Relaxed structures: R-3m PtCoO2(0001) on Fm-3m TiC(100)

16 cells of PtCoO2(0001) on 11 of TiC(100), with [7-2-50] along [01-2]; the film is strained by −1.6% and −4.7% in the plane and +1.5% along its normal. The learned potential PET-MAD placed the film on the substrate, for up to three pairs of terminations. DFT then relaxed up to 6 Å on each side of the interface, with the rest of the substrate held and the rest of the film rigid, and the same atoms of each slab alone.

The interface (66 C, 32 Co, 64 O, 32 Pt and 66 Ti atoms), relaxed in r2SCAN+rVV10:
260
Lattice="3.0589 9.1767 0 -9.1767 6.1178 0 0 0 36" pbc="T T F"
C -0.001 0 6.521
C -3.06 3.059 6.521
C -0.001 3.059 6.521
C -6.119 6.118 6.521
C -3.06 6.118 6.521
C -0.001 6.118 6.521
C -6.119 9.177 6.521
C -3.06 9.177 6.521
C -0.001 9.177 6.521
C -6.119 12.236 6.521
C -3.06 12.236 6.521
Ti -1.531 1.53 6.622
Ti -4.59 4.589 6.622
Ti -1.531 4.589 6.622
Ti 1.528 4.589 6.622
Ti -7.649 7.648 6.622
Ti -4.59 7.648 6.622
Ti -1.531 7.648 6.622
Ti 1.528 7.648 6.622
Ti -4.59 10.707 6.622
Ti -1.531 10.707 6.622
Ti -4.59 13.766 6.622
Ti -0.001 0.002 8.711
C -1.531 1.529 8.694
Ti -3.06 3.061 8.711
Ti -0.001 3.061 8.711
C -4.59 4.588 8.694
C -1.531 4.588 8.694
C 1.528 4.588 8.694
Ti -6.119 6.12 8.711
Ti -3.06 6.12 8.711
Ti -0.001 6.12 8.711
C -7.649 7.647 8.694
C -4.59 7.647 8.694
C -1.531 7.647 8.694
C 1.528 7.647 8.694
Ti -6.119 9.178 8.711
Ti -3.06 9.178 8.711
Ti -0.001 9.178 8.711
C -4.59 10.706 8.694
C -1.531 10.706 8.694
Ti -6.119 12.237 8.711
Ti -3.06 12.237 8.711
C -4.59 13.764 8.694
C 0 -0.001 10.848
C -3.059 3.058 10.848
C 0 3.058 10.848
C -6.118 6.117 10.848
C -3.059 6.117 10.848
C 0 6.117 10.848
C -6.118 9.176 10.848
C -3.059 9.176 10.848
C 0 9.176 10.848
C -6.118 12.235 10.848
C -3.059 12.235 10.848
Ti -1.53 1.532 10.855
Ti -4.589 4.591 10.855
Ti -1.53 4.591 10.855
Ti 1.528 4.591 10.855
Ti -7.648 7.649 10.855
Ti -4.589 7.65 10.855
Ti -1.53 7.649 10.855
Ti 1.528 7.649 10.855
Ti -4.589 10.708 10.855
Ti -1.53 10.708 10.855
Ti -4.589 13.767 10.855
C -1.531 1.525 13.024
Ti -3.055 3.056 13.004
Ti -0.002 3.061 13.004
C -4.589 4.597 13.024
C -1.527 4.582 13.024
C 1.525 4.59 13.027
Ti -6.116 6.118 13
Ti -3.063 6.118 12.999
Ti 0.006 6.11 13.007
C -7.647 7.647 13.037
C -1.53 7.648 13.027
C 1.53 7.646 13.027
C -4.588 7.652 13.022
Ti -6.116 9.183 13.001
Ti -3.064 9.181 13.002
Ti 0.005 9.179 13.003
Ti 3.055 9.168 13.004
C -4.59 10.707 13.027
C -1.528 10.71 13.017
Ti -6.121 12.235 13.003
Ti -3.062 12.24 13.009
C -4.588 13.764 13.025
Ti -4.577 4.593 15.139
Ti -1.537 4.589 15.148
Ti -7.647 7.644 15.109
Ti -1.53 7.65 15.103
Ti -1.526 10.71 15.14
Ti -1.525 1.517 15.161
C 0.006 3.041 15.191
C -3.059 3.058 15.154
Ti 1.524 4.578 15.173
C -9.166 6.112 15.185
C -6.123 6.132 15.185
C -3.046 6.128 15.169
C -0.016 6.122 15.18
Ti 1.514 7.638 15.161
Ti -4.582 7.659 15.159
C -6.129 9.177 15.182
C -3.046 9.177 15.175
C -0.012 9.167 15.175
Ti -4.584 10.713 15.153
C -6.119 12.23 15.173
C -3.051 12.238 15.159
Ti -4.586 13.769 15.166
Ti -3.065 3.053 17.218
Ti -6.065 6.073 17.245
Ti -3.065 6.127 17.24
Ti -3.056 9.198 17.25
Ti -6.118 12.239 17.249
Ti -3.027 12.226 17.231
Ti -0.049 3.091 17.262
C -4.554 4.657 17.345
Ti -0.02 6.118 17.259
Ti -6.092 9.173 17.272
Ti -0.004 9.174 17.252
Ti 3.034 9.173 17.276
C -1.58 1.475 17.359
C -1.553 4.509 17.367
C 1.458 4.616 17.413
C 1.475 7.635 17.387
C -4.537 7.674 17.355
C -4.531 10.695 17.39
C -1.509 10.782 17.375
C -4.516 13.723 17.421
C -1.547 7.652 17.615
C -7.641 7.63 17.74
Pt -1.792 3.871 19.409
Pt -4.307 5.095 19.402
Pt 0.894 7.586 19.448
Pt -4.123 7.839 19.429
Pt 1.075 10.343 19.425
Pt -3.924 10.607 19.441
Pt -1.4 11.579 19.401
Pt 0.737 4.84 19.465
Pt -1.647 6.476 19.472
Pt -1.531 8.98 19.478
Pt -3.777 13.355 19.466
Pt 0.497 2.158 19.582
Pt -6.601 6.86 19.593
Pt -6.279 9.492 19.641
Pt -6.103 12.135 19.628
Pt -5.93 14.799 19.634
O -1.899 3.718 21.548
O -4.21 5.233 21.542
O -1.337 11.743 21.537
O 0.591 4.873 21.607
O -1.71 6.377 21.568
O 0.78 7.548 21.589
O -4.019 7.912 21.566
O -1.524 9.08 21.572
O 0.966 10.224 21.565
O -3.832 10.599 21.588
O -3.643 13.282 21.607
O 0.382 2.209 21.662
O -6.486 6.778 21.667
O -6.3 9.467 21.769
O -6.103 12.135 21.778
O -5.916 14.806 21.756
Co -1.206 2.326 22.605
Co -3.486 3.845 22.564
Co -1.007 4.992 22.589
Co -5.764 5.367 22.61
Co -3.293 6.513 22.574
Co -0.812 7.672 22.584
Co 1.665 8.829 22.636
Co -3.1 9.195 22.586
Co -0.621 10.355 22.575
Co -2.902 11.873 22.587
Co 1.479 6.152 22.652
Co -8.071 6.918 22.673
Co -5.57 8.05 22.656
Co -7.885 9.599 22.668
Co -5.381 10.734 22.693
Co -5.194 13.414 22.694
O -0.493 0.939 23.642
O -2.784 2.454 23.603
O -0.314 3.606 23.628
O -5.044 3.964 23.604
O -2.584 5.116 23.598
O -0.125 6.278 23.617
O -4.841 6.63 23.62
O -2.387 7.792 23.599
O 0.069 8.957 23.611
O -4.64 9.312 23.642
O -2.189 10.473 23.601
O -7.319 5.526 23.652
O 2.378 7.435 23.66
O -7.15 8.2 23.658
O -6.978 10.877 23.666
O -4.437 12.01 23.651
Pt -0.472 0.921 25.64
Pt -2.767 2.45 25.64
Pt -0.281 3.597 25.64
Pt -5.061 3.98 25.64
Pt -2.575 5.127 25.64
Pt -7.355 5.509 25.64
Pt -0.09 6.274 25.64
Pt -4.87 6.656 25.64
Pt 2.395 7.421 25.64
Pt -2.384 7.803 25.64
Pt -7.164 8.186 25.64
Pt 0.101 8.95 25.64
Pt -4.679 9.333 25.64
Pt -2.193 10.48 25.64
Pt -6.973 10.862 25.64
Pt -4.487 12.009 25.64
O -0.472 0.921 27.611
O -2.766 2.451 27.611
O -0.281 3.598 27.611
O -5.061 3.98 27.611
O -2.575 5.127 27.611
O -7.355 5.509 27.611
O -0.09 6.274 27.611
O -4.869 6.657 27.611
O 2.396 7.421 27.611
O -2.384 7.804 27.611
O -7.163 8.186 27.611
O 0.101 8.951 27.611
O -4.678 9.333 27.611
O -2.193 10.48 27.611
O -6.972 10.863 27.611
O -4.487 12.01 27.611
Co 0.438 2.198 28.657
Co -1.856 3.727 28.657
Co 0.629 4.874 28.657
Co -4.15 5.257 28.657
Co -1.665 6.404 28.657
Co -6.444 6.786 28.657
Co 0.821 7.551 28.657
Co -3.959 7.933 28.657
Co -1.474 9.08 28.657
Co -6.253 9.462 28.657
Co 1.012 10.227 28.657
Co -3.768 10.61 28.657
Co -1.282 11.757 28.657
Co -6.062 12.139 28.657
Co -3.576 13.286 28.657
Co -5.871 14.816 28.657
O -1.144 2.328 29.572
O -3.438 3.857 29.572
O -0.953 5.004 29.572
O -5.733 5.386 29.572
O 1.532 6.151 29.572
O -3.247 6.534 29.572
O -8.027 6.916 29.572
O -0.762 7.681 29.572
O -5.542 8.063 29.572
O 1.723 8.828 29.572
O -3.056 9.21 29.572
O -7.836 9.592 29.572
O -0.571 10.357 29.572
O -5.35 10.739 29.572
O -2.865 11.887 29.572
O -5.159 13.416 29.572

The strained slab of R-3m PtCoO2(0001) alone (32 Co, 64 O and 32 Pt atoms), relaxed in r2SCAN+rVV10:
128
Lattice="3.0589 9.1767 0 -9.1767 6.1178 0 0 0 24" pbc="T T F"
Pt 0.402 2.193 7.008
Pt -1.892 3.722 7.008
Pt 0.593 4.869 7.008
Pt -4.186 5.252 7.008
Pt -1.701 6.399 7.008
Pt -6.481 6.781 7.008
Pt 0.784 7.546 7.008
Pt -3.995 7.928 7.008
Pt -1.51 9.075 7.008
Pt -6.29 9.458 7.008
Pt 0.975 10.223 7.008
Pt -3.804 10.605 7.008
Pt -1.319 11.752 7.008
Pt -6.098 12.134 7.008
Pt -3.613 13.281 7.008
Pt -5.907 14.811 7.008
O 0.397 2.182 9.1
O -1.897 3.711 9.1
O 0.588 4.858 9.1
O -4.191 5.241 9.1
O -1.706 6.388 9.101
O -6.486 6.77 9.1
O 0.779 7.535 9.1
O -4 7.917 9.1
O -1.515 9.065 9.101
O -6.295 9.446 9.1
O 0.97 10.211 9.1
O -3.809 10.594 9.1
O -1.324 11.741 9.1
O -6.103 12.123 9.1
O -3.618 13.27 9.1
O -5.912 14.8 9.1
Co -1.18 2.313 10.1
Co -3.474 3.842 10.1
Co -0.989 4.989 10.1
Co -5.768 5.371 10.1
Co 1.497 6.136 10.1
Co -3.283 6.519 10.1
Co -8.062 6.901 10.1
Co -0.797 7.666 10.1
Co -5.577 8.048 10.1
Co 1.688 8.813 10.1
Co -3.091 9.195 10.1
Co -7.871 9.578 10.1
Co -0.606 10.342 10.1
Co -5.386 10.725 10.1
Co -2.9 11.872 10.1
Co -5.194 13.401 10.1
O -0.463 0.913 11.114
O -2.757 2.443 11.114
O -0.272 3.59 11.114
O -5.051 3.972 11.114
O -2.566 5.119 11.114
O -7.345 5.502 11.114
O -0.08 6.266 11.114
O -4.86 6.649 11.114
O 2.405 7.413 11.114
O -2.374 7.796 11.114
O -7.154 8.178 11.114
O 0.111 8.943 11.114
O -4.669 9.325 11.114
O -2.183 10.472 11.114
O -6.963 10.855 11.114
O -4.478 12.002 11.114
Pt -0.465 0.913 13.125
Pt -2.76 2.442 13.125
Pt -0.274 3.589 13.125
Pt -5.054 3.972 13.125
Pt -2.568 5.119 13.125
Pt -7.348 5.501 13.125
Pt -0.083 6.266 13.125
Pt -4.863 6.648 13.125
Pt 2.402 7.413 13.125
Pt -2.377 7.795 13.125
Pt -7.157 8.178 13.125
Pt 0.108 8.942 13.125
Pt -4.671 9.325 13.125
Pt -2.186 10.472 13.125
Pt -6.965 10.854 13.125
Pt -4.48 12.001 13.125
O -0.465 0.913 15.095
O -2.759 2.443 15.095
O -0.274 3.59 15.095
O -5.053 3.972 15.095
O -2.568 5.119 15.095
O -7.348 5.502 15.095
O -0.083 6.266 15.095
O -4.862 6.649 15.095
O 2.403 7.413 15.095
O -2.377 7.796 15.095
O -7.156 8.178 15.095
O 0.108 8.943 15.095
O -4.671 9.325 15.095
O -2.186 10.472 15.095
O -6.965 10.855 15.095
O -4.48 12.002 15.095
Co 0.445 2.19 16.142
Co -1.849 3.719 16.142
Co 0.637 4.866 16.142
Co -4.143 5.249 16.142
Co -1.658 6.396 16.142
Co -6.437 6.778 16.142
Co 0.828 7.543 16.142
Co -3.952 7.925 16.142
Co -1.466 9.072 16.142
Co -6.246 9.454 16.142
Co 1.019 10.219 16.142
Co -3.761 10.602 16.142
Co -1.275 11.749 16.142
Co -6.055 12.131 16.142
Co -3.569 13.278 16.142
Co -5.864 14.808 16.142
O -1.137 2.32 17.056
O -3.431 3.849 17.056
O -0.946 4.996 17.056
O -5.726 5.378 17.056
O 1.539 6.143 17.056
O -3.24 6.526 17.056
O -8.02 6.908 17.056
O -0.755 7.673 17.056
O -5.534 8.055 17.056
O 1.73 8.82 17.056
O -3.049 9.202 17.056
O -7.829 9.585 17.056
O -0.564 10.349 17.056
O -5.343 10.732 17.056
O -2.858 11.879 17.056
O -5.152 13.408 17.056
